Relaxed structures: Cmce CoGe2(110) on P6/mmm Li3N(11-20)

2 cells of CoGe2(110) on 3 of Li3N(11-20), with [1-10] along [1-100]; the film is strained by +3.5% and +3.3% in the plane and −2.4% along its normal. The learned potential PET-MAD placed the film on the substrate, for up to three pairs of terminations. DFT then relaxed up to 6 Å on each side of the interface, with the rest of the substrate held and the rest of the film rigid, and the same atoms of each slab alone.

The interface (20 Co, 40 Ge, 117 Li and 39 N atoms), relaxed in r2SCAN+rVV10:
216
Lattice="0 6.2538 0 -11.5595 0 0 0 0 48" pbc="T T F"
Li -7.714 6.25 6.834
Li -3.861 6.25 6.834
Li -0.008 6.25 6.834
Li -9.633 1.849 6.886
Li -5.78 1.849 6.886
Li -1.927 1.849 6.886
Li -9.642 4.396 6.883
Li -5.788 4.396 6.883
Li -1.935 4.396 6.883
N -9.645 6.251 7.119
N -5.791 6.251 7.119
N -1.938 6.251 7.119
N -9.639 3.124 8.584
Li -7.713 3.122 8.615
N -5.785 3.124 8.584
Li -3.86 3.122 8.615
N -1.932 3.124 8.584
Li -0.006 3.122 8.615
Li -9.651 1.026 8.765
Li -5.798 1.026 8.765
Li -1.945 1.026 8.765
Li -9.633 5.22 8.765
Li -5.78 5.22 8.765
Li -1.927 5.22 8.765
N -9.639 0 10.55
N -5.786 0 10.55
N -1.933 0 10.55
Li -9.629 2.086 10.51
Li -5.775 2.086 10.51
Li -1.922 2.086 10.51
Li -9.642 4.163 10.511
Li -5.788 4.163 10.511
Li -1.935 4.163 10.511
Li -7.711 6.25 10.521
Li -3.858 6.25 10.521
Li -0.005 6.25 10.521
Li -9.633 1.042 12.29
Li -5.78 1.042 12.29
Li -1.927 1.042 12.29
N -9.633 3.127 12.29
Li -7.706 3.127 12.29
N -5.78 3.127 12.29
Li -3.853 3.127 12.29
N -1.927 3.127 12.29
Li 0 3.127 12.29
Li -9.633 5.212 12.29
Li -5.78 5.212 12.29
Li -1.927 5.212 12.29
N -9.633 0 14.095
Li -7.706 0 14.095
N -5.78 0 14.095
Li -3.853 0 14.095
N -1.927 0 14.095
Li 0 0 14.095
Li -9.633 2.085 14.095
Li -5.78 2.085 14.095
Li -1.927 2.085 14.095
Li -9.633 4.169 14.095
Li -5.78 4.169 14.095
Li -1.927 4.169 14.095
Li -9.633 1.042 15.901
Li -5.78 1.042 15.901
Li -1.927 1.042 15.901
N -9.633 3.127 15.901
Li -7.706 3.127 15.901
N -5.78 3.127 15.901
Li -3.853 3.127 15.901
N -1.927 3.127 15.901
Li 0 3.127 15.901
Li -9.633 5.212 15.901
Li -5.78 5.212 15.901
Li -1.927 5.212 15.901
N -9.633 0 17.706
Li -7.706 0 17.706
N -5.78 0 17.706
Li -3.853 0 17.706
N -1.927 0 17.706
Li 0 0 17.706
Li -9.633 2.085 17.706
Li -5.78 2.085 17.706
Li -1.927 2.085 17.706
Li -9.633 4.169 17.706
Li -5.78 4.169 17.706
Li -1.927 4.169 17.706
Li -9.633 1.042 19.511
Li -5.78 1.042 19.511
Li -1.927 1.042 19.511
N -9.633 3.127 19.511
Li -7.706 3.127 19.511
N -5.78 3.127 19.511
Li -3.853 3.127 19.511
N -1.927 3.127 19.511
Li 0 3.127 19.511
Li -9.633 5.212 19.511
Li -5.78 5.212 19.511
Li -1.927 5.212 19.511
N -9.633 0 21.317
Li -7.706 0 21.317
N -5.78 0 21.317
Li -3.853 0 21.317
N -1.927 0 21.317
Li 0 0 21.317
Li -9.633 2.085 21.317
Li -5.78 2.085 21.317
Li -1.927 2.085 21.317
Li -9.633 4.169 21.317
Li -5.78 4.169 21.317
Li -1.927 4.169 21.317
Li -9.633 1.042 23.122
Li -5.78 1.042 23.122
Li -1.927 1.042 23.122
N -9.633 3.127 23.122
Li -7.706 3.127 23.122
N -5.78 3.127 23.122
Li -3.853 3.127 23.122
N -1.927 3.127 23.122
Li 0 3.127 23.122
Li -9.633 5.212 23.122
Li -5.78 5.212 23.122
Li -1.927 5.212 23.122
Li -7.707 0.029 24.931
N -5.78 0.023 24.936
Li -1.941 2.002 24.939
Li -9.57 2.145 24.888
Li -5.711 2.107 24.919
Li -1.903 4.095 24.861
Li -3.856 6.247 24.898
N -1.935 6.203 24.922
Li -0.001 6.252 24.94
N -9.624 0.041 24.956
Li -5.915 4.201 24.959
Li -9.687 4.252 24.97
N -1.934 3.028 26.637
Li -0.01 3.078 26.645
N -9.643 3.188 26.648
Li -2.038 5.081 26.636
Li -9.735 1.131 26.7
Li -5.947 1.089 26.73
Li -3.848 3.053 26.696
Li -5.514 5.216 26.745
Li -1.93 1.006 26.819
Li -7.723 3.127 26.768
N -5.794 3.178 26.795
Li -9.422 5.166 26.915
Li -11.524 5.715 28.012
N -5.596 0.112 28.379
Li -1.835 3.845 28.414
N -1.796 5.851 28.406
N -9.888 0.341 28.492
Li -5.337 2.162 28.537
Li -9.775 2.473 28.466
Li -6.325 4.421 28.651
Li -3.679 5.741 28.75
Li -7.927 0.644 29.144
Li -1.9 1.402 29.128
Li -9.471 4.875 29.548
Ge -10.833 0.702 30.106
Ge -5.564 0.147 30.218
Co -1.266 5.475 30.21
Ge -8.265 3.01 30.786
Ge -11.402 3.499 30.826
Ge -2.646 3.397 30.902
Ge -5.514 3.259 31.013
Co -7.22 5.006 31.2
Co -1.151 1.498 31.476
Ge -3.191 6.128 31.482
Ge -9.011 0.071 31.723
Co -6.902 1.306 31.685
Ge -0.267 5.622 32.52
Co -9.746 4.076 32.608
Co -3.951 4.073 32.798
Ge -5.817 5.626 32.824
Ge -11.248 2.121 33.293
Ge -2.553 2.107 33.311
Ge -8.471 2.099 33.365
Ge -5.373 2.108 33.376
Co -9.911 0.097 33.907
Co -3.938 0.167 33.859
Ge -7.921 4.741 34.029
Ge -2.036 4.812 34.062
Ge -10.72 4.284 34.936
Ge -4.949 4.258 35.018
Co -6.926 2.717 35.156
Co -1.111 2.779 35.154
Ge -8.327 0.762 35.728
Ge -2.547 0.762 35.728
Ge -11.27 0.76 35.77
Ge -5.49 0.76 35.77
Co -6.89 5.035 36.325
Co -1.11 5.035 36.325
Ge -8.87 3.462 36.484
Ge -3.09 3.462 36.484
Ge -5.954 2.943 37.403
Ge -0.174 2.943 37.403
Co -9.777 1.346 37.645
Co -3.997 1.346 37.645
Ge -11.194 5.663 38.148
Ge -5.415 5.663 38.148
Ge -8.37 5.633 38.156
Ge -2.59 5.633 38.156
Co -9.815 3.675 38.696
Co -4.035 3.675 38.696
Ge -7.847 2.16 38.847
Ge -2.067 2.16 38.847
Co -6.888 0.067 39.913
Co -1.108 0.067 39.913
Ge -10.759 1.541 40.025
Ge -4.979 1.541 40.025
Ge -11.312 4.408 40.492
Ge -5.532 4.408 40.492
Ge -8.397 4.437 40.597
Ge -2.618 4.437 40.597
Co -6.951 2.56 40.897
Co -1.172 2.56 40.897
Ge -8.597 0.953 41.253
Ge -2.817 0.953 41.253

The strained slab of Cmce CoGe2(110) alone (20 Co and 40 Ge atoms), relaxed in r2SCAN+rVV10:
60
Lattice="0 6.2538 0 -11.5595 0 0 0 0 25.6" pbc="T T F"
Ge -11.021 0.431 7.282
Ge -5.241 0.433 7.282
Co -6.904 5.122 7.65
Co -1.125 5.122 7.65
Ge -11.249 3.265 7.983
Ge -8.34 3.26 8.018
Ge -5.468 3.265 7.983
Ge -2.561 3.259 8.018
Ge -8.851 6.104 8.546
Ge -3.071 6.105 8.547
Co -6.952 1.348 8.562
Co -1.172 1.348 8.562
Ge -5.979 5.551 9.706
Ge -0.2 5.551 9.706
Co -9.792 4.055 9.844
Co -4.012 4.054 9.845
Ge -11.244 2.07 10.383
Ge -8.418 2.051 10.385
Ge -5.464 2.07 10.383
Ge -2.638 2.051 10.385
Co -9.822 0.103 10.896
Co -4.042 0.103 10.896
Ge -7.855 4.779 11.143
Ge -2.075 4.779 11.143
Ge -10.743 4.243 12.06
Ge -4.963 4.243 12.06
Co -6.928 2.697 12.211
Co -1.148 2.697 12.211
Ge -11.275 0.715 12.827
Ge -8.333 0.718 12.784
Ge -5.495 0.715 12.827
Ge -2.553 0.718 12.784
Co -6.895 4.991 13.381
Co -1.116 4.991 13.381
Ge -8.876 3.418 13.54
Ge -3.096 3.418 13.54
Ge -5.959 2.898 14.46
Ge -0.179 2.898 14.46
Co -9.783 1.301 14.702
Co -4.003 1.301 14.702
Ge -11.2 5.618 15.205
Ge -8.376 5.588 15.212
Ge -5.42 5.618 15.205
Ge -2.596 5.588 15.212
Co -9.82 3.631 15.753
Co -4.041 3.631 15.753
Ge -7.853 2.115 15.903
Ge -2.073 2.115 15.903
Co -6.893 0.022 16.97
Co -1.113 0.022 16.97
Ge -10.765 1.497 17.081
Ge -4.985 1.497 17.081
Ge -11.318 4.364 17.549
Ge -5.538 4.364 17.549
Ge -8.403 4.393 17.653
Ge -2.623 4.393 17.653
Co -6.957 2.516 17.953
Co -1.177 2.516 17.953
Ge -8.603 0.909 18.309
Ge -2.823 0.909 18.309

The interface (20 Co, 40 Ge, 117 Li and 39 N atoms), relaxed in r2SCAN+rVV10:
216
Lattice="0 6.2538 0 -11.5595 0 0 0 0 48" pbc="T T F"
Li -7.714 6.25 6.626
Li -3.861 6.25 6.626
Li -0.008 6.25 6.626
Li -9.633 1.849 6.678
Li -5.78 1.849 6.678
Li -1.927 1.849 6.678
Li -9.642 4.396 6.676
Li -5.788 4.396 6.676
Li -1.935 4.396 6.676
N -9.645 6.251 6.912
N -5.791 6.251 6.912
N -1.938 6.251 6.912
N -9.639 3.124 8.377
Li -7.713 3.122 8.408
N -5.785 3.124 8.377
Li -3.86 3.122 8.408
N -1.932 3.124 8.377
Li -0.006 3.122 8.408
Li -9.651 1.026 8.558
Li -5.798 1.026 8.558
Li -1.945 1.026 8.558
Li -9.633 5.22 8.558
Li -5.78 5.22 8.558
Li -1.927 5.22 8.558
N -9.639 0 10.342
N -5.786 0 10.342
N -1.933 0 10.342
Li -9.629 2.086 10.303
Li -5.775 2.086 10.303
Li -1.922 2.086 10.303
Li -9.642 4.163 10.303
Li -5.788 4.163 10.303
Li -1.935 4.163 10.303
Li -7.711 6.25 10.313
Li -3.858 6.25 10.313
Li -0.005 6.25 10.313
Li -9.633 1.042 12.082
Li -5.78 1.042 12.082
Li -1.927 1.042 12.082
N -9.633 3.127 12.082
Li -7.706 3.127 12.082
N -5.78 3.127 12.082
Li -3.853 3.127 12.082
N -1.927 3.127 12.082
Li 0 3.127 12.082
Li -9.633 5.212 12.082
Li -5.78 5.212 12.082
Li -1.927 5.212 12.082
N -9.633 0 13.888
Li -7.706 0 13.888
N -5.78 0 13.888
Li -3.853 0 13.888
N -1.927 0 13.888
Li 0 0 13.888
Li -9.633 2.085 13.888
Li -5.78 2.085 13.888
Li -1.927 2.085 13.888
Li -9.633 4.169 13.888
Li -5.78 4.169 13.888
Li -1.927 4.169 13.888
Li -9.633 1.042 15.693
Li -5.78 1.042 15.693
Li -1.927 1.042 15.693
N -9.633 3.127 15.693
Li -7.706 3.127 15.693
N -5.78 3.127 15.693
Li -3.853 3.127 15.693
N -1.927 3.127 15.693
Li 0 3.127 15.693
Li -9.633 5.212 15.693
Li -5.78 5.212 15.693
Li -1.927 5.212 15.693
N -9.633 0 17.498
Li -7.706 0 17.498
N -5.78 0 17.498
Li -3.853 0 17.498
N -1.927 0 17.498
Li 0 0 17.498
Li -9.633 2.085 17.498
Li -5.78 2.085 17.498
Li -1.927 2.085 17.498
Li -9.633 4.169 17.498
Li -5.78 4.169 17.498
Li -1.927 4.169 17.498
Li -9.633 1.042 19.304
Li -5.78 1.042 19.304
Li -1.927 1.042 19.304
N -9.633 3.127 19.304
Li -7.706 3.127 19.304
N -5.78 3.127 19.304
Li -3.853 3.127 19.304
N -1.927 3.127 19.304
Li 0 3.127 19.304
Li -9.633 5.212 19.304
Li -5.78 5.212 19.304
Li -1.927 5.212 19.304
N -9.633 0 21.109
Li -7.706 0 21.109
N -5.78 0 21.109
Li -3.853 0 21.109
N -1.927 0 21.109
Li 0 0 21.109
Li -9.633 2.085 21.109
Li -5.78 2.085 21.109
Li -1.927 2.085 21.109
Li -9.633 4.169 21.109
Li -5.78 4.169 21.109
Li -1.927 4.169 21.109
Li -9.633 1.042 22.914
Li -5.78 1.042 22.914
Li -1.927 1.042 22.914
N -9.633 3.127 22.914
Li -7.706 3.127 22.914
N -5.78 3.127 22.914
Li -3.853 3.127 22.914
N -1.927 3.127 22.914
Li 0 3.127 22.914
Li -9.633 5.212 22.914
Li -5.78 5.212 22.914
Li -1.927 5.212 22.914
Li -7.699 0.016 24.73
Li -3.861 0.004 24.724
Li -0.014 0.015 24.731
Li -5.756 2.047 24.732
Li -1.919 2.028 24.743
Li -9.687 2.102 24.715
Li -5.788 4.138 24.686
Li -1.94 4.133 24.668
Li -9.585 4.199 24.741
N -5.785 6.246 24.711
N -1.937 6.246 24.716
N -9.634 0.041 24.767
N -1.935 3.142 26.386
Li -1.992 5.207 26.447
Li -7.701 3.147 26.525
N -5.789 3.112 26.46
Li -3.868 3.126 26.531
Li -11.552 3.171 26.47
Li -5.762 5.198 26.463
Li -9.664 5.258 26.527
Li -5.845 1.096 26.628
Li -9.443 1.179 26.581
N -9.615 3.222 26.593
Li -2.076 1.191 26.756
Li -0.012 0.177 27.87
Li -1.748 3.811 28.151
Li -6.042 3.979 28.215
N -5.84 6.074 28.233
N -9.658 0.205 28.303
N -1.866 6.012 28.282
Li -9.891 2.251 28.459
Li -9.196 4.5 28.486
Li -3.833 5.528 28.615
Li -7.726 0.496 28.691
Li -5.302 1.609 28.841
Li -2.359 1.314 29.392
Co -1.04 5.545 29.825
Co -6.01 5.637 30.006
Ge -10.312 0.177 30.102
Ge -4.737 3.637 30.505
Ge -7.512 3.673 30.451
Ge -10.842 3.846 30.514
Ge -1.941 3.541 30.609
Co -0.284 1.78 30.954
Co -6.226 1.792 31.197
Ge -4.451 0.185 31.427
Ge -7.713 0.026 31.524
Ge -1.328 6.102 32.047
Co -9.164 4.537 32.094
Co -3.298 4.456 32.31
Ge -10.469 2.456 32.805
Ge -4.693 2.478 32.89
Ge -1.795 2.456 32.903
Ge -7.747 2.564 32.867
Co -3.213 0.547 33.382
Co -9.005 0.548 33.453
Ge -10.992 5.269 33.504
Ge -5.032 5.122 33.802
Ge -8.136 4.762 34.41
Ge -2.273 4.76 34.483
Co -6.192 3.203 34.639
Co -0.33 3.214 34.653
Ge -10.505 1.215 35.245
Ge -4.725 1.215 35.245
Ge -7.562 1.212 35.292
Ge -1.782 1.212 35.292
Co -6.162 5.485 35.837
Co -0.383 5.485 35.837
Ge -9.947 3.915 36.028
Ge -4.168 3.915 36.028
Ge -7.069 3.419 36.904
Ge -1.29 3.419 36.904
Co -9.073 1.82 37.116
Co -3.293 1.82 37.116
Ge -10.442 6.084 37.664
Ge -7.61 6.061 37.714
Ge -4.662 6.084 37.664
Ge -1.831 6.061 37.714
Co -9.012 4.135 38.273
Co -3.232 4.135 38.273
Ge -11.005 2.572 38.406
Ge -5.225 2.572 38.406
Ge -8.068 2.09 39.273
Ge -2.288 2.09 39.273
Co -6.11 0.472 39.463
Co -0.331 0.472 39.463
Ge -10.565 4.747 40.08
Ge -4.785 4.747 40.08
Ge -7.552 4.799 40.224
Ge -1.772 4.799 40.224
Co -6.176 2.824 40.527
Co -0.396 2.824 40.527
Ge -10.204 1.315 40.892
Ge -4.425 1.315 40.892
Ge -7.696 0.909 41.492
Ge -1.916 0.909 41.492

The strained slab of Cmce CoGe2(110) alone (20 Co and 40 Ge atoms), relaxed in r2SCAN+rVV10:
60
Lattice="0 6.2538 0 -11.5595 0 0 0 0 25.6" pbc="T T F"
Co -6.122 5.554 7.103
Co -0.363 5.558 7.103
Ge -10.571 3.717 7.518
Ge -7.54 3.698 7.502
Ge -4.758 3.711 7.507
Ge -1.791 3.696 7.488
Co -6.108 1.817 8.079
Co -0.341 1.816 8.076
Ge -10.127 0.206 8.219
Ge -4.338 0.203 8.228
Ge -7.214 6.085 9.018
Ge -1.435 6.079 9.027
Co -9.101 4.479 9.279
Co -3.321 4.482 9.3
Ge -10.484 2.515 9.888
Ge -7.654 2.499 9.853
Ge -4.701 2.52 9.89
Ge -1.875 2.503 9.852
Co -9.082 0.542 10.35
Co -3.301 0.547 10.357
Ge -11.096 5.241 10.608
Ge -5.318 5.242 10.608
Ge -8.179 4.739 11.503
Ge -2.397 4.74 11.51
Co -6.196 3.182 11.679
Co -0.414 3.181 11.679
Ge -10.58 1.188 12.255
Ge -7.637 1.185 12.302
Ge -4.8 1.188 12.255
Ge -1.857 1.185 12.302
Co -6.237 5.458 12.847
Co -0.457 5.458 12.847
Ge -10.022 3.888 13.037
Ge -4.242 3.888 13.037
Ge -7.144 3.392 13.913
Ge -1.364 3.392 13.913
Co -9.148 1.793 14.126
Co -3.368 1.793 14.126
Ge -7.685 6.034 14.724
Ge -1.905 6.034 14.724
Ge -10.516 6.057 14.674
Ge -4.737 6.057 14.674
Co -9.086 4.108 15.283
Co -3.307 4.108 15.283
Ge -11.079 2.545 15.416
Ge -5.3 2.545 15.416
Ge -8.143 2.063 16.283
Ge -2.363 2.063 16.283
Co -6.185 0.445 16.473
Co -0.405 0.445 16.473
Ge -10.639 4.72 17.09
Ge -4.859 4.72 17.09
Ge -7.627 4.772 17.234
Ge -1.847 4.772 17.234
Co -6.251 2.797 17.537
Co -0.471 2.797 17.537
Ge -10.279 1.288 17.901
Ge -4.499 1.288 17.901
Ge -7.77 0.882 18.501
Ge -1.99 0.882 18.501

The interface (20 Co, 40 Ge, 117 Li and 39 N atoms), relaxed in r2SCAN+rVV10:
216
Lattice="0 6.2538 0 -11.5595 0 0 0 0 48" pbc="T T F"
Li -9.633 1.849 6.804
Li -5.78 1.849 6.804
Li -1.927 1.849 6.804
Li -9.642 4.396 6.801
Li -5.788 4.396 6.801
Li -1.935 4.396 6.801
Li -7.714 6.25 6.752
Li -3.861 6.25 6.752
Li -0.008 6.25 6.752
N -9.645 6.251 7.037
N -5.791 6.251 7.037
N -1.938 6.251 7.037
N -9.639 3.124 8.502
Li -7.713 3.122 8.533
N -5.785 3.124 8.502
Li -3.86 3.122 8.533
N -1.932 3.124 8.502
Li -0.006 3.122 8.533
Li -9.651 1.026 8.683
Li -5.798 1.026 8.683
Li -1.945 1.026 8.683
Li -9.633 5.22 8.684
Li -5.78 5.22 8.684
Li -1.927 5.22 8.684
Li -9.629 2.086 10.428
Li -5.775 2.086 10.428
Li -1.922 2.086 10.428
Li -9.642 4.163 10.429
Li -5.788 4.163 10.429
Li -1.935 4.163 10.429
Li -7.711 6.25 10.439
Li -3.858 6.25 10.439
Li -0.005 6.25 10.439
N -9.639 0 10.468
N -5.786 0 10.468
N -1.933 0 10.468
Li -9.633 1.042 12.208
Li -5.78 1.042 12.208
Li -1.927 1.042 12.208
N -9.633 3.127 12.208
Li -7.706 3.127 12.208
N -5.78 3.127 12.208
Li -3.853 3.127 12.208
N -1.927 3.127 12.208
Li 0 3.127 12.208
Li -9.633 5.212 12.208
Li -5.78 5.212 12.208
Li -1.927 5.212 12.208
N -9.633 0 14.013
Li -7.706 0 14.013
N -5.78 0 14.013
Li -3.853 0 14.013
N -1.927 0 14.013
Li 0 0 14.013
Li -9.633 2.085 14.013
Li -5.78 2.085 14.013
Li -1.927 2.085 14.013
Li -9.633 4.169 14.013
Li -5.78 4.169 14.013
Li -1.927 4.169 14.013
Li -9.633 1.042 15.819
Li -5.78 1.042 15.819
Li -1.927 1.042 15.819
N -9.633 3.127 15.819
Li -7.706 3.127 15.819
N -5.78 3.127 15.819
Li -3.853 3.127 15.819
N -1.927 3.127 15.819
Li 0 3.127 15.819
Li -9.633 5.212 15.819
Li -5.78 5.212 15.819
Li -1.927 5.212 15.819
N -9.633 0 17.624
Li -7.706 0 17.624
N -5.78 0 17.624
Li -3.853 0 17.624
N -1.927 0 17.624
Li 0 0 17.624
Li -9.633 2.085 17.624
Li -5.78 2.085 17.624
Li -1.927 2.085 17.624
Li -9.633 4.169 17.624
Li -5.78 4.169 17.624
Li -1.927 4.169 17.624
Li -9.633 1.042 19.429
Li -5.78 1.042 19.429
Li -1.927 1.042 19.429
N -9.633 3.127 19.429
Li -7.706 3.127 19.429
N -5.78 3.127 19.429
Li -3.853 3.127 19.429
N -1.927 3.127 19.429
Li 0 3.127 19.429
Li -9.633 5.212 19.429
Li -5.78 5.212 19.429
Li -1.927 5.212 19.429
N -9.633 0 21.235
Li -7.706 0 21.235
N -5.78 0 21.235
Li -3.853 0 21.235
N -1.927 0 21.235
Li 0 0 21.235
Li -9.633 2.085 21.235
Li -5.78 2.085 21.235
Li -1.927 2.085 21.235
Li -9.633 4.169 21.235
Li -5.78 4.169 21.235
Li -1.927 4.169 21.235
Li -9.633 1.042 23.04
Li -5.78 1.042 23.04
Li -1.927 1.042 23.04
N -9.633 3.127 23.04
Li -7.706 3.127 23.04
N -5.78 3.127 23.04
Li -3.853 3.127 23.04
N -1.927 3.127 23.04
Li 0 3.127 23.04
Li -9.633 5.212 23.04
Li -5.78 5.212 23.04
Li -1.927 5.212 23.04
N -1.929 0.012 24.803
N -5.793 0.06 24.792
Li -3.861 0.053 24.822
Li -5.846 2.138 24.78
Li -1.836 2.095 24.807
Li -9.634 4.122 24.839
Li -5.635 4.209 24.839
Li -1.919 4.161 24.814
Li -7.72 6.243 24.816
Li -0.006 6.201 24.831
Li -9.524 1.997 24.94
N -9.643 6.172 24.898
Li -6.033 5.329 26.528
Li -1.942 1.111 26.589
Li -5.667 1.225 26.594
Li -3.795 3.113 26.563
N -5.704 3.24 26.611
Li -1.922 5.217 26.553
Li -9.893 0.908 26.704
Li -7.621 3.058 26.683
N -1.873 3.152 26.659
N -9.542 2.937 26.797
Li -11.492 3.124 26.753
Li -9.545 4.979 26.783
N -5.948 0.206 28.132
Li -7.961 0.572 28.133
N -1.832 0.037 28.154
Li -5.367 4.316 28.273
Li -0.003 5.461 28.309
Li -2.233 4.142 28.448
Li -3.886 0.358 28.541
N -9.722 6.043 28.456
Li -1.469 1.971 28.557
Li -5.942 2.124 28.747
Li -10.029 1.785 28.782
Li -8.956 4.041 28.784
Ge -6.507 5.847 29.786
Ge -1.718 5.99 29.987
Ge -10.055 5.678 30.344
Co -0.39 4.023 30.745
Ge -4.107 5.212 30.682
Co -6.102 3.831 30.853
Ge -7.579 1.962 31.123
Ge -10.547 2.135 31.325
Ge -1.767 2.105 31.251
Ge -4.675 1.969 31.356
Co -0.283 0.095 31.811
Ge -8.093 4.724 31.932
Co -5.932 6.227 31.948
Ge -2.202 4.625 32.234
Ge -10.939 4.269 32.942
Ge -5.156 4.169 33.027
Co -8.977 2.655 33.081
Co -3.16 2.59 33.181
Ge -7.535 0.679 33.643
Ge -10.385 0.701 33.718
Ge -1.735 0.69 33.701
Ge -4.569 0.655 33.798
Co -9.002 4.961 34.227
Co -3.191 4.907 34.352
Ge -7.058 3.369 34.476
Ge -1.179 3.377 34.507
Ge -9.881 2.895 35.385
Ge -4.101 2.895 35.385
Co -6.098 1.325 35.572
Co -0.318 1.325 35.572
Ge -7.49 5.599 36.123
Ge -1.71 5.599 36.123
Ge -10.432 5.596 36.165
Ge -4.652 5.596 36.165
Co -6.04 3.636 36.706
Co -0.26 3.636 36.706
Ge -8.038 2.042 36.901
Ge -2.258 2.042 36.901
Ge -10.955 1.538 37.79
Ge -5.175 1.538 37.79
Co -8.929 6.192 38.024
Co -3.15 6.192 38.024
Ge -10.343 4.221 38.534
Ge -4.563 4.221 38.534
Ge -7.516 4.252 38.546
Ge -1.736 4.252 38.546
Co -8.955 2.264 39.133
Co -3.175 2.264 39.133
Ge -7.053 0.67 39.361
Ge -1.273 0.67 39.361
Ge -10.046 0.31 40.132
Ge -4.266 0.31 40.132
Co -5.991 4.909 40.293
Co -0.211 4.909 40.293
Ge -10.471 3.009 40.926
Ge -7.372 3.025 40.916
Ge -4.691 3.009 40.926
Ge -1.593 3.025 40.916
Co -6.026 1.132 41.317
Co -0.246 1.132 41.317

The strained slab of Cmce CoGe2(110) alone (20 Co and 40 Ge atoms), relaxed in r2SCAN+rVV10:
60
Lattice="0 6.2538 0 -11.5595 0 0 0 0 25.6" pbc="T T F"
Ge -7.624 5.768 7.051
Ge -1.844 5.768 7.051
Ge -10.14 5.361 7.681
Ge -4.36 5.361 7.681
Co -6.125 3.845 8.051
Co -0.345 3.845 8.051
Ge -7.518 1.88 8.388
Ge -1.738 1.88 8.388
Ge -10.527 1.928 8.498
Ge -4.747 1.928 8.498
Co -6.073 6.197 9.074
Co -0.293 6.197 9.074
Ge -7.994 4.601 9.308
Ge -2.215 4.601 9.308
Ge -10.932 4.162 10.168
Ge -5.152 4.162 10.168
Co -8.983 2.585 10.291
Co -3.203 2.585 10.291
Ge -10.402 0.628 10.916
Ge -7.557 0.645 10.872
Ge -4.622 0.628 10.916
Ge -1.777 0.645 10.872
Co -8.99 4.891 11.461
Co -3.21 4.891 11.461
Ge -7.008 3.311 11.681
Ge -1.228 3.311 11.681
Ge -9.883 2.841 12.566
Ge -4.103 2.841 12.566
Co -6.1 1.271 12.753
Co -0.32 1.271 12.753
Ge -10.434 5.542 13.347
Ge -7.492 5.545 13.304
Ge -4.655 5.542 13.347
Ge -1.712 5.545 13.304
Co -6.042 3.582 13.888
Co -0.263 3.582 13.888
Ge -8.041 1.988 14.083
Ge -2.261 1.988 14.083
Ge -10.958 1.484 14.972
Ge -5.178 1.484 14.972
Co -8.932 6.138 15.205
Co -3.152 6.138 15.205
Ge -10.346 4.168 15.716
Ge -7.518 4.199 15.727
Ge -4.566 4.168 15.716
Ge -1.738 4.199 15.727
Co -8.957 2.211 16.314
Co -3.177 2.211 16.314
Ge -7.055 0.617 16.543
Ge -1.275 0.617 16.543
Ge -10.048 0.257 17.313
Ge -4.268 0.257 17.313
Co -5.993 4.855 17.475
Co -0.213 4.855 17.475
Ge -10.473 2.956 18.107
Ge -7.375 2.972 18.097
Ge -4.693 2.956 18.107
Ge -1.595 2.972 18.097
Co -6.028 1.079 18.499
Co -0.249 1.079 18.499
